Relaxed structures: Os(0001) on HfO2(−111) (baddeleyite structure)

The metal film is strained to fit the substrate, and the learned potential PET-MAD placed it. DFT then relaxed the substrate's upper half and the film's two nearest planes, with the rest of the film rigid.

The substrate's slab alone (36 Hf and 72 O atoms), relaxed in r2SCAN+rVV10:
108
Lattice="-3.4801 6.5133 0 -16.6262 -6.5133 0 0 0 27.8536" pbc="T T F"
O -14.924 -4.924 5.5
O -11.701 1.589 5.5
O -4.999 1.589 5.5
O -11.975 -4.071 5.941
O -8.753 2.442 5.941
O -2.051 2.442 5.941
O -13.44 -0.733 6.031
O -6.738 -0.733 6.031
O -3.516 5.781 6.031
Hf -16.68 -5.011 6.378
O -16.533 -2.896 6.38
O -9.831 -2.896 6.38
Hf -13.458 1.502 6.378
Hf -6.756 1.502 6.378
O -6.609 3.618 6.38
Hf -18.523 -2.125 6.647
Hf -11.821 -2.125 6.647
Hf -8.599 4.388 6.647
O -17.16 -0.54 6.684
O -10.458 -0.54 6.684
O -3.756 -0.54 6.684
Hf -13.57 -5 6.936
Hf -15.222 -1.416 6.925
Hf -8.52 -1.416 6.925
Hf -10.348 1.513 6.936
Hf -3.646 1.513 6.936
Hf -5.298 5.097 6.925
O -13.772 -2.853 7.434
O -10.55 3.661 7.434
O -3.848 3.661 7.434
O -15.055 0.548 7.64
O -8.352 0.548 7.64
O -1.65 0.548 7.64
O -15.509 -5.068 7.983
O -12.287 1.445 7.983
O -5.585 1.445 7.983
O -18.288 -2.422 8.615
O -11.586 -2.422 8.615
O -8.364 4.091 8.615
O -15.507 -1.725 8.985
O -8.805 -1.725 8.985
O -5.583 4.788 8.985
O -13.294 -4.787 9.221
O -10.072 1.727 9.221
O -3.37 1.727 9.221
Hf -13.538 -2.6 9.527
Hf -6.836 -2.6 9.527
Hf -3.614 3.913 9.527
O -13.334 -0.571 9.63
O -6.632 -0.571 9.63
O -3.41 5.942 9.63
Hf -15.278 0.314 9.787
Hf -8.576 0.314 9.787
Hf -1.874 0.314 9.787
Hf -15.268 -5.53 9.957
Hf -12.046 0.984 9.957
Hf -5.344 0.984 9.957
O -17.215 -4.62 10.105
O -13.992 1.893 10.105
O -7.29 1.894 10.105
Hf -17.025 -2.583 10.23
Hf -10.323 -2.583 10.23
Hf -7.101 3.93 10.23
O -17.23 -0.429 10.524
O -10.528 -0.429 10.524
O -3.826 -0.429 10.524
O -15.041 -3.482 10.762
O -11.819 3.031 10.762
O -5.117 3.031 10.762
O -12.264 -2.775 11.138
O -9.042 3.738 11.138
O -2.34 3.738 11.138
O -15.032 -0.135 11.766
O -8.329 -0.135 11.766
O -1.627 -0.135 11.766
O -15.483 -5.76 12.1
O -12.261 0.753 12.1
O -5.559 0.753 12.1
O -16.775 -2.35 12.324
O -10.073 -2.35 12.324
O -6.851 4.163 12.324
Hf -15.319 -3.791 12.814
Hf -16.967 -0.207 12.821
Hf -10.265 -0.206 12.821
Hf -3.563 -0.207 12.821
Hf -12.097 2.723 12.814
Hf -5.395 2.723 12.814
O -13.383 -4.667 13.067
Hf -12.022 -3.08 13.105
O -10.161 1.847 13.067
O -3.459 1.847 13.067
Hf -8.8 3.433 13.105
Hf -2.098 3.433 13.105
O -14.011 -2.311 13.366
O -7.309 -2.311 13.366
Hf -13.858 -0.193 13.368
Hf -7.156 -0.193 13.368
O -4.087 4.203 13.366
Hf -3.934 6.32 13.368
O -17.101 -4.479 13.71
O -13.879 2.035 13.71
O -7.177 2.035 13.71
O -18.569 -1.132 13.814
O -11.867 -1.132 13.814
O -5.165 -1.132 13.814
O -15.615 -0.28 14.253
O -8.912 -0.279 14.253
O -2.21 -0.28 14.253

The strained film alone (76 Os atoms), relaxed in r2SCAN+rVV10:
76
Lattice="-3.4801 6.5133 0 -16.6262 -6.5133 0 0 0 27.8536" pbc="T T F"
Os -13.152 -4.416 16.614
Os -15.818 -3.388 16.614
Os -10.894 -2.702 16.614
Os -18.484 -2.359 16.614
Os -5.969 -2.017 16.614
Os -13.559 -1.674 16.614
Os -8.635 -0.988 16.614
Os -16.225 -0.645 16.614
Os -3.71 -0.303 16.614
Os -11.301 0.04 16.614
Os -18.891 0.383 16.614
Os -6.376 0.726 16.614
Os -13.967 1.069 16.614
Os -1.451 1.411 16.614
Os -9.042 1.754 16.614
Os -4.117 2.44 16.614
Os -11.708 2.783 16.614
Os -6.783 3.468 16.614
Os -4.524 5.182 16.614
Os -16.44 -4.876 18.651
Os -11.515 -4.19 18.651
Os -14.181 -3.162 18.651
Os -9.257 -2.476 18.651
Os -16.847 -2.133 18.651
Os -11.922 -1.448 18.651
Os -19.513 -1.105 18.651
Os -6.998 -0.762 18.651
Os -14.589 -0.419 18.651
Os -2.073 -0.077 18.651
Os -9.664 0.266 18.651
Os -17.254 0.609 18.651
Os -4.739 0.952 18.651
Os -12.33 1.295 18.651
Os -7.405 1.98 18.651
Os -2.48 2.666 18.651
Os -10.071 3.009 18.651
Os -5.146 3.694 18.651
Os -7.812 4.723 18.651
Os -13.143 -4.411 20.749
Os -15.809 -3.383 20.749
Os -10.884 -2.697 20.749
Os -18.475 -2.355 20.749
Os -5.96 -2.012 20.749
Os -13.55 -1.669 20.749
Os -8.625 -0.983 20.749
Os -16.216 -0.641 20.749
Os -3.701 -0.298 20.749
Os -11.291 0.045 20.749
Os -18.882 0.388 20.749
Os -6.367 0.731 20.749
Os -13.957 1.073 20.749
Os -1.442 1.416 20.749
Os -9.033 1.759 20.749
Os -4.108 2.445 20.749
Os -11.698 2.787 20.749
Os -6.774 3.473 20.749
Os -4.515 5.187 20.749
Os -16.426 -4.869 22.904
Os -11.502 -4.183 22.904
Os -14.167 -3.155 22.904
Os -9.243 -2.469 22.904
Os -16.833 -2.126 22.904
Os -11.909 -1.441 22.904
Os -19.499 -1.098 22.904
Os -6.984 -0.755 22.904
Os -14.575 -0.412 22.904
Os -2.059 -0.069 22.904
Os -9.65 0.274 22.904
Os -17.24 0.616 22.904
Os -4.725 0.959 22.904
Os -12.316 1.302 22.904
Os -7.391 1.987 22.904
Os -2.466 2.673 22.904
Os -10.057 3.016 22.904
Os -5.132 3.702 22.904
Os -7.798 4.73 22.904
